Relaxed structures from a DFT study of these cases:
- HfCl4 adsorbed on a full inhibitor layer of pyrrole (bound by pyrrole + OH* → C4H4N* + H2O; 3.3 per nm²) on amorphous HfO2 with 6.7 OH per nm²
- the reaction [C4H4N]* + HfCl4 → Cl* + [C4H4N]HfCl3 at a full inhibitor layer of pyrrole (bound by pyrrole + OH* → C4H4N* + H2O; 3.3 per nm²) on amorphous HfO2 with 6.7 OH per nm²
- the reaction O-H* + HfCl4 → O-HfCl3* + HCl at a full inhibitor layer of pyrrole (bound by pyrrole + OH* → C4H4N* + H2O; 3.3 per nm²) on amorphous HfO2 with 6.7 OH per nm²
- HfCl4 adsorbed on a full inhibitor layer of pyrrole (bound by pyrrole + OH* → C4H4N* + H2O; 3.3 per nm²), less one molecule per cell, on amorphous HfO2 with 6.7 OH per nm²
- the reaction [C4H4N]* + HfCl4 → Cl* + [C4H4N]HfCl3 at a full inhibitor layer of pyrrole (bound by pyrrole + OH* → C4H4N* + H2O; 3.3 per nm²), less one molecule per cell, on amorphous HfO2 with 6.7 OH per nm²
- the reaction O-H* + HfCl4 → O-HfCl3* + HCl at a full inhibitor layer of pyrrole (bound by pyrrole + OH* → C4H4N* + H2O; 3.3 per nm²), less one molecule per cell, on amorphous HfO2 with 6.7 OH per nm²

They can include metastable forms and reference structures, such as a clean host or a free molecule. Learned potentials proposed many of the starting structures, and made any amorphous part.

A slab (C16Cl4H26Hf29N4O59), relaxed in r2SCAN+rVV10 with the first 49 atoms held:
138
Lattice="11.0452 0 0 -0.3012 10.8186 0 0 0 30" pbc="T T F"
H 3.936 6.808 6
O 4.147 7.473 6.655
H 0.503 1.544 7.021
H 2.618 3.776 7.005
O 1.034 0.885 7.479
O 1.971 3.436 7.627
H 6.892 8.544 7.691
O 1.544 9.102 7.87
O 9.528 8.735 8.066
Hf 3.057 7.979 8.209
H 4.377 10.627 8.22
O 2.018 6.307 8.3
O 4.565 9.685 8.312
O 6.901 8.257 8.61
Hf -0.088 9.996 8.559
O 10.165 4.413 8.75
Hf 2.333 1.742 8.914
O 4.261 1.958 8.916
Hf 1.026 4.792 8.981
H 6.879 6.044 8.958
O 9.872 0.572 9.287
O 6.962 5.309 9.578
O 7.571 2.533 9.751
Hf 8.725 8.243 9.782
O 1.72 0.124 9.932
Hf 5.617 9.168 10.042
O 1.548 3.061 10.13
Hf 8.717 4.309 10.109
O 3.958 7.954 10.117
Hf 5.618 2.347 10.356
O 9.403 6.454 10.389
O 10.53 9.066 10.431
O 5.564 0.263 10.567
Hf 8.797 1.012 10.78
O 7.66 9.826 10.836
O 0.983 5.385 10.872
O 5.046 4.194 10.951
O 6.887 7.56 10.973
O 9.74 2.813 11.216
Hf 6.206 5.764 11.69
O 1.466 8.172 11.661
Hf 0.733 10.249 11.7
Hf -0.152 6.857 11.828
Hf 0.517 3.438 11.92
O 7.726 4.499 11.956
O 4.279 2.079 12.061
O 6.846 1.814 12.203
Hf 3.387 7.977 12.179
O 5.192 9.052 12.168
O 9.999 0.185 12.24
O 1.027 1.505 12.35
O 4.188 6.152 12.382
O 10.272 5.044 12.599
O 2.833 10.197 12.594
Hf 5.108 0.293 12.688
Hf 4.032 3.966 12.776
O 9.393 8.122 12.798
Hf 7.358 8.697 12.757
O 2.044 4.13 13.154
O 6.795 6.857 13.413
Hf 7.418 3.174 13.576
O 5.786 4.333 13.594
O 6.635 10.43 13.559
O 0.461 9.913 13.722
O 0.388 6.856 13.905
Hf 10.795 1.077 13.976
O -0.041 3.163 14.199
O 8.862 1.779 14.259
O 2.988 8.103 14.257
O 3.802 2.823 14.533
Hf 10.256 5.145 14.585
O 4.419 0.203 14.706
Hf 10.128 8.596 14.743
O 8.268 4.728 14.828
Hf 2.23 10.104 14.796
H 4.926 6.577 14.928
O 7.884 8.683 14.925
O 1.567 1.245 15.068
O 6.55 1.892 15.127
Hf 1.889 3.363 15.073
Hf 7.938 0.206 15.162
O 3.202 5.234 15.324
Hf 7.478 6.606 15.32
O 9.618 10.52 15.313
Hf 1.86 6.872 15.401
O 9.518 6.822 15.607
O 5.422 6.482 15.755
O 0.896 8.616 15.845
Hf 4.744 1.844 15.927
O 0.773 5.014 15.852
O 3.067 3.097 16.896
O 5.531 3.629 16.944
H 6.481 3.81 16.945
Hf 4.187 5.204 17.036
N 2.666 10.508 16.981
N 7.428 0.062 17.226
O 2.983 6.986 17.169
H 4.793 10.465 17.34
N 7.248 6.071 17.467
H 7.181 8.757 17.505
C 4.156 0.145 17.576
H 0.637 10.668 17.553
H 2.75 2.756 17.748
H 8.972 4.859 17.714
C 1.968 0.048 17.816
H 7.452 2.136 17.793
H 2.877 7.54 17.955
C 7.125 9.723 17.979
C 7.393 1.112 18.129
H 5.563 7.24 18.135
C 8.064 5.24 18.162
H 1.225 5.53 18.272
C 6.166 6.354 18.312
C 3.847 0.744 18.81
C 2.457 0.712 18.944
N 3.136 4.873 18.965
C 1.809 5.161 19.098
C 7.075 10.028 19.32
C 7.362 0.622 19.416
C 7.568 4.999 19.439
Cl 10.479 7.429 19.391
H 4.572 1.123 19.515
C 6.387 5.742 19.548
H 1.871 1.087 19.769
H 7.062 9.317 20.132
C 3.542 4.328 20.164
H 8.025 4.377 20.193
H 7.343 1.21 20.32
H 4.561 4.001 20.298
Cl 3.337 7.859 20.29
C 1.375 4.853 20.386
H 5.762 5.86 20.418
H 0.342 4.801 20.706
Hf 1.126 7.429 21.011
C 2.505 4.309 21.065
Cl 0.749 9.627 21.699
H 2.54 3.957 22.084
Cl 0.657 6.478 23.09

A slab (C16Cl4H26Hf29N4O59), relaxed in r2SCAN+rVV10 with the first 49 atoms held:
138
Lattice="11.0452 0 0 -0.3012 10.8186 0 0 0 30" pbc="T T F"
H 3.936 6.808 6
O 4.147 7.473 6.655
H 0.503 1.544 7.021
H 2.618 3.776 7.005
O 1.034 0.885 7.479
O 1.971 3.436 7.627
H 6.892 8.544 7.691
O 1.544 9.102 7.87
O 9.528 8.735 8.066
Hf 3.057 7.979 8.209
H 4.377 10.627 8.22
O 2.018 6.307 8.3
O 4.565 9.685 8.312
O 6.901 8.257 8.61
Hf -0.088 9.996 8.559
O 10.165 4.413 8.75
Hf 2.333 1.742 8.914
O 4.261 1.958 8.916
Hf 1.026 4.792 8.981
H 6.879 6.044 8.958
O 9.872 0.572 9.287
O 6.962 5.309 9.578
O 7.571 2.533 9.751
Hf 8.725 8.243 9.782
O 1.72 0.124 9.932
Hf 5.617 9.168 10.042
O 1.548 3.061 10.13
Hf 8.717 4.309 10.109
O 3.958 7.954 10.117
Hf 5.618 2.347 10.356
O 9.403 6.454 10.389
O 10.53 9.066 10.431
O 5.564 0.263 10.567
Hf 8.797 1.012 10.78
O 7.66 9.826 10.836
O 0.983 5.385 10.872
O 5.046 4.194 10.951
O 6.887 7.56 10.973
O 9.74 2.813 11.216
Hf 6.206 5.764 11.69
O 1.466 8.172 11.661
Hf 0.733 10.249 11.7
Hf -0.152 6.857 11.828
Hf 0.517 3.438 11.92
O 7.726 4.499 11.956
O 4.279 2.079 12.061
O 6.846 1.814 12.203
Hf 3.387 7.977 12.179
O 5.192 9.052 12.168
O 9.999 0.185 12.24
O 1.027 1.505 12.35
O 4.188 6.152 12.383
O 10.272 5.044 12.598
O 2.833 10.197 12.595
Hf 5.108 0.293 12.688
Hf 4.032 3.965 12.777
O 9.393 8.122 12.797
Hf 7.358 8.698 12.757
O 2.044 4.13 13.154
O 6.795 6.857 13.413
Hf 7.418 3.174 13.576
O 5.786 4.334 13.595
O 6.635 10.43 13.559
O 0.462 9.913 13.722
O 0.388 6.855 13.904
Hf 10.795 1.077 13.977
O -0.041 3.163 14.199
O 8.862 1.779 14.259
O 2.989 8.103 14.258
O 3.803 2.823 14.535
Hf 10.256 5.144 14.585
O 4.418 0.205 14.707
Hf 10.127 8.595 14.742
O 8.268 4.728 14.826
Hf 2.231 10.103 14.795
H 4.925 6.579 14.928
O 7.884 8.683 14.925
O 1.567 1.246 15.07
O 6.55 1.893 15.128
Hf 1.889 3.363 15.074
Hf 7.938 0.207 15.161
O 3.201 5.235 15.324
Hf 7.478 6.606 15.319
O 9.617 10.52 15.312
Hf 1.859 6.871 15.401
O 9.517 6.821 15.606
O 5.422 6.481 15.754
O 0.894 8.615 15.844
Hf 4.744 1.844 15.929
O 0.772 5.015 15.852
O 3.067 3.099 16.898
O 5.53 3.63 16.943
H 6.48 3.813 16.942
Hf 4.186 5.206 17.037
N 2.664 10.501 16.982
N 7.426 0.065 17.226
O 2.981 6.989 17.167
H 4.788 10.466 17.345
N 7.251 6.073 17.467
H 7.18 8.76 17.5
H 0.633 10.65 17.548
C 4.15 0.147 17.577
H 2.748 2.757 17.749
H 8.976 4.861 17.711
C 1.962 0.038 17.813
H 7.439 2.137 17.799
H 2.881 7.548 17.95
C 7.111 9.724 17.976
C 7.372 1.112 18.131
H 5.567 7.24 18.139
C 8.068 5.241 18.159
H 1.222 5.555 18.295
C 6.169 6.353 18.313
C 3.835 0.748 18.809
C 2.445 0.708 18.94
N 3.135 4.88 18.965
C 1.812 5.177 19.113
C 7.035 10.025 19.316
C 7.318 0.619 19.416
C 7.573 4.997 19.437
Cl 10.474 7.433 19.442
H 4.555 1.131 19.516
C 6.392 5.739 19.548
H 1.855 1.082 19.763
H 7.01 9.313 20.126
C 3.549 4.323 20.156
H 8.03 4.374 20.189
H 7.282 1.206 20.321
H 4.567 3.99 20.278
Cl 3.355 7.871 20.279
C 1.388 4.863 20.403
H 5.768 5.855 20.419
H 0.359 4.817 20.735
Hf 1.153 7.443 21.028
C 2.521 4.305 21.067
Cl 0.783 9.641 21.72
H 2.563 3.945 22.083
Cl 0.735 6.495 23.118

A slab (C16Cl4H26Hf29N4O59), relaxed in r2SCAN+rVV10 with the first 49 atoms held:
138
Lattice="11.0452 0 0 -0.3012 10.8186 0 0 0 30" pbc="T T F"
H 3.936 6.808 6
O 4.147 7.473 6.655
H 0.503 1.544 7.021
H 2.618 3.776 7.005
O 1.034 0.885 7.479
O 1.971 3.436 7.627
H 6.892 8.544 7.691
O 1.544 9.102 7.87
O 9.528 8.735 8.066
Hf 3.057 7.979 8.209
H 4.377 10.627 8.22
O 2.018 6.307 8.3
O 4.565 9.685 8.312
O 6.901 8.257 8.61
Hf -0.088 9.996 8.559
O 10.165 4.413 8.75
Hf 2.333 1.742 8.914
O 4.261 1.958 8.916
Hf 1.026 4.792 8.981
H 6.879 6.044 8.958
O 9.872 0.572 9.287
O 6.962 5.309 9.578
O 7.571 2.533 9.751
Hf 8.725 8.243 9.782
O 1.72 0.124 9.932
Hf 5.617 9.168 10.042
O 1.548 3.061 10.13
Hf 8.717 4.309 10.109
O 3.958 7.954 10.117
Hf 5.618 2.347 10.356
O 9.403 6.454 10.389
O 10.53 9.066 10.431
O 5.564 0.263 10.567
Hf 8.797 1.012 10.78
O 7.66 9.826 10.836
O 0.983 5.385 10.872
O 5.046 4.194 10.951
O 6.887 7.56 10.973
O 9.74 2.813 11.216
Hf 6.206 5.764 11.69
O 1.466 8.172 11.661
Hf 0.733 10.249 11.7
Hf -0.152 6.857 11.828
Hf 0.517 3.438 11.92
O 7.726 4.499 11.956
O 4.279 2.079 12.061
O 6.846 1.814 12.203
Hf 3.387 7.977 12.179
O 5.192 9.052 12.168
O 9.999 0.185 12.24
O 1.027 1.505 12.351
O 4.188 6.152 12.382
O 10.272 5.044 12.599
O 2.833 10.196 12.594
Hf 5.107 0.293 12.688
Hf 4.032 3.965 12.777
O 9.393 8.122 12.797
Hf 7.358 8.698 12.756
O 2.044 4.13 13.155
O 6.795 6.857 13.413
Hf 7.418 3.174 13.575
O 5.786 4.334 13.595
O 6.635 10.43 13.559
O 0.462 9.913 13.722
O 0.388 6.855 13.905
Hf 10.795 1.077 13.977
O -0.041 3.163 14.199
O 8.862 1.779 14.259
O 2.989 8.103 14.258
O 3.803 2.823 14.535
Hf 10.257 5.144 14.585
O 4.418 0.205 14.707
Hf 10.127 8.596 14.742
O 8.268 4.728 14.826
Hf 2.231 10.102 14.796
H 4.925 6.584 14.93
O 7.884 8.683 14.925
O 1.567 1.246 15.07
O 6.55 1.893 15.127
Hf 1.889 3.362 15.074
Hf 7.937 0.207 15.161
O 3.202 5.235 15.324
Hf 7.478 6.606 15.319
O 9.617 10.52 15.313
Hf 1.859 6.87 15.401
O 9.518 6.822 15.606
O 5.422 6.484 15.756
O 0.895 8.616 15.845
Hf 4.744 1.844 15.93
O 0.773 5.014 15.852
O 3.067 3.099 16.898
O 5.531 3.629 16.944
H 6.48 3.811 16.943
Hf 4.188 5.206 17.035
N 2.665 10.499 16.982
N 7.42 0.066 17.224
O 2.982 6.987 17.168
H 4.789 10.467 17.345
N 7.252 6.073 17.466
H 7.158 8.761 17.495
H 0.634 10.645 17.548
C 4.151 0.147 17.577
H 2.75 2.758 17.75
H 8.981 4.867 17.71
C 1.962 0.033 17.814
H 7.446 2.138 17.798
H 2.881 7.546 17.951
C 7.099 9.725 17.974
C 7.375 1.113 18.13
H 5.566 7.238 18.138
C 8.073 5.245 18.159
H 1.228 5.564 18.312
C 6.171 6.352 18.313
C 3.835 0.745 18.811
C 2.445 0.703 18.942
N 3.144 4.879 18.966
C 1.822 5.179 19.124
C 7.029 10.025 19.314
C 7.322 0.619 19.414
C 7.581 5.004 19.438
H 4.554 1.129 19.517
C 6.398 5.742 19.55
Cl 10.481 7.416 19.498
H 1.855 1.073 19.766
H 7 9.312 20.123
C 3.565 4.319 20.153
H 8.041 4.383 20.192
H 7.291 1.206 20.32
H 4.583 3.982 20.266
Cl 3.372 7.867 20.285
C 1.408 4.862 20.417
H 5.775 5.859 20.422
H 0.38 4.816 20.755
C 2.544 4.301 21.072
Hf 1.181 7.432 21.062
Cl 0.812 9.632 21.75
H 2.593 3.939 22.086
Cl 0.791 6.483 23.156

A slab (C16H26Hf28N4O59), relaxed in r2SCAN+rVV10 with the first 49 atoms held:
133
Lattice="11.0452 0 0 -0.3012 10.8186 0 0 0 30" pbc="T T F"
H 3.936 6.808 6
O 4.147 7.473 6.655
H 0.503 1.544 7.021
H 2.618 3.776 7.005
O 1.034 0.885 7.479
O 1.971 3.436 7.627
H 6.892 8.544 7.691
O 1.544 9.102 7.87
O 9.528 8.735 8.066
Hf 3.057 7.979 8.209
H 4.377 10.627 8.22
O 2.018 6.307 8.3
O 4.565 9.685 8.312
O 6.901 8.257 8.61
Hf -0.088 9.996 8.559
O 10.165 4.413 8.75
Hf 2.333 1.742 8.914
O 4.261 1.958 8.916
Hf 1.026 4.792 8.981
H 6.879 6.044 8.958
O 9.872 0.572 9.287
O 6.962 5.309 9.578
O 7.571 2.533 9.751
Hf 8.725 8.243 9.782
O 1.72 0.124 9.932
Hf 5.617 9.168 10.042
O 1.548 3.061 10.13
Hf 8.717 4.309 10.109
O 3.958 7.954 10.117
Hf 5.618 2.347 10.356
O 9.403 6.454 10.389
O 10.53 9.066 10.431
O 5.564 0.263 10.567
Hf 8.797 1.012 10.78
O 7.66 9.826 10.836
O 0.983 5.385 10.872
O 5.046 4.194 10.951
O 6.887 7.56 10.973
O 9.74 2.813 11.216
Hf 6.206 5.764 11.69
O 1.466 8.172 11.661
Hf 0.733 10.249 11.7
Hf -0.152 6.857 11.828
Hf 0.517 3.438 11.92
O 7.726 4.499 11.956
O 4.279 2.079 12.061
O 6.846 1.814 12.203
Hf 3.387 7.977 12.179
O 5.192 9.052 12.168
O 9.999 0.187 12.241
O 1.029 1.505 12.352
O 4.187 6.151 12.381
O 10.269 5.041 12.595
O 2.834 10.195 12.592
Hf 5.112 0.295 12.687
Hf 4.029 3.965 12.778
O 9.392 8.121 12.794
Hf 7.359 8.698 12.754
O 2.042 4.129 13.163
O 6.792 6.86 13.412
Hf 7.417 3.175 13.575
O 5.784 4.332 13.596
O 6.637 10.431 13.558
O 0.463 9.913 13.72
O 0.387 6.852 13.9
Hf 10.801 1.08 13.981
O -0.04 3.163 14.203
O 8.863 1.78 14.259
O 2.987 8.1 14.258
O 3.799 2.829 14.543
Hf 10.252 5.141 14.582
O 4.418 0.214 14.698
Hf 10.131 8.597 14.737
O 8.262 4.729 14.831
Hf 2.238 10.096 14.781
H 4.927 6.591 14.949
O 7.886 8.688 14.924
O 1.569 1.247 15.078
O 6.549 1.889 15.127
Hf 1.89 3.369 15.091
Hf 7.941 0.21 15.158
O 3.2 5.241 15.342
Hf 7.48 6.618 15.318
O 9.62 10.521 15.313
Hf 1.856 6.856 15.4
O 9.519 6.824 15.601
O 5.429 6.506 15.774
O 0.887 8.606 15.843
Hf 4.743 1.85 15.931
O 0.764 5.015 15.851
H 6.501 3.827 16.841
O 3.08 3.104 16.922
O 5.555 3.645 16.905
N 2.691 10.452 16.954
Hf 4.204 5.214 17.062
N 7.444 0.082 17.233
O 2.952 6.984 17.19
H 4.82 10.447 17.284
C 4.176 0.099 17.549
N 7.295 6.135 17.478
H 7.195 8.781 17.531
H 0.665 10.559 17.542
H 9.085 5.016 17.716
H 7.455 2.162 17.778
H 2.769 2.81 17.794
C 1.692 10.762 17.809
H 2.804 7.591 17.92
C 7.139 9.751 17.997
C 7.397 1.141 18.123
C 8.159 5.347 18.168
H 5.554 7.205 18.152
C 6.201 6.349 18.324
C 3.867 0.649 18.805
H 1.412 5.82 18.802
C 2.48 0.577 18.952
N 3.348 4.916 19.021
C 7.078 10.07 19.334
C 7.36 0.665 19.416
C 2.023 5.124 19.357
C 7.674 5.066 19.441
H 4.587 1.031 19.51
C 6.45 5.734 19.553
H 1.892 0.947 19.778
H 4.84 3.61 19.831
C 3.819 3.955 19.895
H 8.161 4.458 20.188
H 7.058 9.367 20.152
H 7.331 1.266 20.312
C 1.672 4.328 20.424
H 5.801 5.772 20.413
C 2.825 3.58 20.772
H 0.709 4.305 20.911
H 2.922 2.865 21.575

A slab (C16Cl3H25Hf29N4O59), relaxed in r2SCAN+rVV10 with the first 49 atoms held:
136
Lattice="11.0452 0 0 -0.3012 10.8186 0 0 0 30" pbc="T T F"
H 3.936 6.808 6
O 4.147 7.473 6.655
H 0.503 1.544 7.021
H 2.618 3.776 7.005
O 1.034 0.885 7.479
O 1.971 3.436 7.627
H 6.892 8.544 7.691
O 1.544 9.102 7.87
O 9.528 8.735 8.066
Hf 3.057 7.979 8.209
H 4.377 10.627 8.22
O 2.018 6.307 8.3
O 4.565 9.685 8.312
O 6.901 8.257 8.61
Hf -0.088 9.996 8.559
O 10.165 4.413 8.75
Hf 2.333 1.742 8.914
O 4.261 1.958 8.916
Hf 1.026 4.792 8.981
H 6.879 6.044 8.958
O 9.872 0.572 9.287
O 6.962 5.309 9.578
O 7.571 2.533 9.751
Hf 8.725 8.243 9.782
O 1.72 0.124 9.932
Hf 5.617 9.168 10.042
O 1.548 3.061 10.13
Hf 8.717 4.309 10.109
O 3.958 7.954 10.117
Hf 5.618 2.347 10.356
O 9.403 6.454 10.389
O 10.53 9.066 10.431
O 5.564 0.263 10.567
Hf 8.797 1.012 10.78
O 7.66 9.826 10.836
O 0.983 5.385 10.872
O 5.046 4.194 10.951
O 6.887 7.56 10.973
O 9.74 2.813 11.216
Hf 6.206 5.764 11.69
O 1.466 8.172 11.661
Hf 0.733 10.249 11.7
Hf -0.152 6.857 11.828
Hf 0.517 3.438 11.92
O 7.726 4.499 11.956
O 4.279 2.079 12.061
O 6.846 1.814 12.203
Hf 3.387 7.977 12.179
O 5.192 9.052 12.168
O 10.005 0.171 12.238
O 1.029 1.489 12.348
O 4.181 6.155 12.393
O 10.267 5.044 12.609
O 2.826 10.215 12.591
Hf 5.14 0.309 12.691
Hf 4.033 3.956 12.792
O 9.397 8.126 12.822
Hf 7.363 8.702 12.756
O 2.04 4.115 13.132
O 6.814 6.867 13.409
Hf 7.424 3.177 13.573
O 5.793 4.343 13.58
O 6.645 10.427 13.573
O 0.477 9.854 13.755
O 0.369 6.861 13.908
Hf 10.788 1.058 13.973
O -0.051 3.134 14.169
O 2.989 8.138 14.24
O 8.856 1.764 14.263
O 3.796 2.748 14.511
Hf 10.228 5.122 14.598
O 4.429 0.202 14.684
H 4.997 6.217 14.75
Hf 2.279 10.129 14.746
Hf 10.109 8.571 14.772
O 8.232 4.707 14.896
O 7.895 8.695 14.937
O 6.514 1.899 15.042
O 1.564 1.209 15.06
Hf 1.898 3.322 15.055
Hf 7.943 0.211 15.187
O 3.26 5.155 15.186
Hf 1.972 6.691 15.243
Hf 7.458 6.652 15.346
O 9.621 10.51 15.306
O 5.395 6.396 15.615
O 9.509 6.801 15.618
O 0.792 4.96 15.771
Hf 4.769 1.87 15.948
O 0.931 8.461 15.993
H 6.466 3.911 16.445
O 5.556 3.732 16.706
O 3.071 3.179 16.877
N 2.673 10.527 16.972
Hf 4.195 5.309 17.062
H 4.778 10.101 17.094
N 7.399 0.351 17.241
O 2.711 6.834 17.153
H 7.869 2.459 17.28
N 7.03 6.678 17.481
C 3.967 10.711 17.461
H 1.097 0.476 17.634
H 5.112 7.651 17.691
C 2.153 0.39 17.84
H 2.809 2.916 17.774
C 7.743 1.555 17.859
Hf 1.264 8.084 18.048
H 6.877 9.183 18.016
C 5.787 6.917 18.125
H 8.909 6.044 18.209
C 7.074 10.219 18.242
Cl 10.255 9.267 18.39
C 7.897 6.326 18.455
C 4.236 0.658 18.626
Cl 0.222 6.101 18.758
C 2.884 0.978 18.86
H 5.837 3.358 19.062
N 4.034 4.527 19.075
H 5.088 0.904 19.242
C 7.911 1.354 19.208
C 5.984 6.776 19.51
C 7.363 10.799 19.453
C 5.01 3.728 19.646
H 2.499 1.569 19.68
C 7.297 6.368 19.712
Cl 2.665 8.609 19.849
H 8.171 2.11 19.934
H 2.309 5.481 19.915
C 3.158 4.846 20.095
H 5.22 6.92 20.26
H 7.414 10.286 20.401
H 7.766 6.11 20.648
C 4.749 3.541 20.983
C 3.561 4.257 21.272
H 5.342 2.955 21.669
H 3.058 4.335 22.223

A slab (C16Cl4H26Hf29N4O59), relaxed in r2SCAN+rVV10 with the first 49 atoms held:
138
Lattice="11.0452 0 0 -0.3012 10.8186 0 0 0 30" pbc="T T F"
H 3.936 6.808 6
O 4.147 7.473 6.655
H 0.503 1.544 7.021
H 2.618 3.776 7.005
O 1.034 0.885 7.479
O 1.971 3.436 7.627
H 6.892 8.544 7.691
O 1.544 9.102 7.87
O 9.528 8.735 8.066
Hf 3.057 7.979 8.209
H 4.377 10.627 8.22
O 2.018 6.307 8.3
O 4.565 9.685 8.312
O 6.901 8.257 8.61
Hf -0.088 9.996 8.559
O 10.165 4.413 8.75
Hf 2.333 1.742 8.914
O 4.261 1.958 8.916
Hf 1.026 4.792 8.981
H 6.879 6.044 8.958
O 9.872 0.572 9.287
O 6.962 5.309 9.578
O 7.571 2.533 9.751
Hf 8.725 8.243 9.782
O 1.72 0.124 9.932
Hf 5.617 9.168 10.042
O 1.548 3.061 10.13
Hf 8.717 4.309 10.109
O 3.958 7.954 10.117
Hf 5.618 2.347 10.356
O 9.403 6.454 10.389
O 10.53 9.066 10.431
O 5.564 0.263 10.567
Hf 8.797 1.012 10.78
O 7.66 9.826 10.836
O 0.983 5.385 10.872
O 5.046 4.194 10.951
O 6.887 7.56 10.973
O 9.74 2.813 11.216
Hf 6.206 5.764 11.69
O 1.466 8.172 11.661
Hf 0.733 10.249 11.7
Hf -0.152 6.857 11.828
Hf 0.517 3.438 11.92
O 7.726 4.499 11.956
O 4.279 2.079 12.061
O 6.846 1.814 12.203
Hf 3.387 7.977 12.179
O 5.192 9.052 12.168
O 9.997 0.174 12.262
O 1.016 1.47 12.325
O 4.173 6.166 12.384
Hf 5.229 0.338 12.639
O 10.268 5.089 12.609
O 2.839 10.231 12.559
Hf 4.021 3.958 12.804
O 9.373 8.12 12.774
Hf 7.354 8.683 12.75
O 2.051 4.124 13.17
O 6.768 6.847 13.409
O 6.714 10.442 13.522
Hf 7.411 3.173 13.595
O 5.785 4.352 13.602
O 0.483 9.842 13.77
Hf 10.796 1.077 14.006
O -0.03 3.162 14.034
O 0.383 6.939 13.954
O 8.854 1.77 14.236
O 2.93 8.168 14.306
O 4.546 0.225 14.579
O 3.801 2.821 14.57
Hf 10.24 5.099 14.59
Hf 2.36 10.253 14.599
Hf 10.051 8.558 14.704
O 8.246 4.683 14.819
O 1.681 1.211 14.924
O 7.868 8.655 14.913
H 4.862 6.804 15.048
O 6.534 1.881 15.089
Hf 1.841 3.343 15.141
Hf 7.931 0.222 15.163
O 3.236 5.284 15.309
Hf 7.433 6.549 15.303
O 9.598 10.484 15.312
Hf 1.887 6.816 15.435
O 9.453 6.778 15.526
O 0.806 5.096 15.766
O 5.385 6.65 15.849
Hf 4.715 1.798 15.935
O 0.718 8.512 16.267
H 6.496 3.818 16.637
O 5.55 3.644 16.723
H 4.609 9.35 16.71
Cl 10.906 2.589 16.811
N 3.007 10.782 16.773
O 3.108 3.096 16.907
Hf 4.235 5.182 17.058
N 7.135 0.045 17.155
O 2.839 6.808 17.31
C 3.842 9.811 17.314
N 7.252 5.803 17.378
H 8.847 4.393 17.478
H 7.319 8.821 17.517
H 1.649 1.058 17.588
H 6.714 2.082 17.715
C 2.413 0.313 17.765
H 2.66 2.943 17.765
C 6.951 9.745 17.934
C 6.623 1.042 17.984
C 8.043 4.895 18.002
H 2.6 7.066 18.216
H 5.753 7.133 18.178
Hf 0.372 8.936 18.216
C 6.288 6.198 18.317
Cl 9.535 7.59 18.404
C 3.502 9.568 18.617
H 1.401 5.12 18.708
C 2.403 10.421 18.918
Cl 10.191 10.788 18.933
N 3.491 4.719 19.049
C 2.132 4.477 19.171
C 6.556 10.007 19.23
C 6.459 0.537 19.264
C 7.659 4.728 19.328
H 3.973 8.871 19.289
C 6.572 5.58 19.537
H 5.193 3.615 19.749
C 4.118 3.677 19.714
C 1.91 3.32 19.886
H 1.946 10.574 19.885
H 8.12 4.062 20.041
Cl 1.368 7.67 19.974
H 6.566 9.303 20.048
H 6.111 1.095 20.12
H 0.944 2.903 20.131
C 3.187 2.813 20.242
H 6.021 5.727 20.454
H 3.4 1.934 20.831
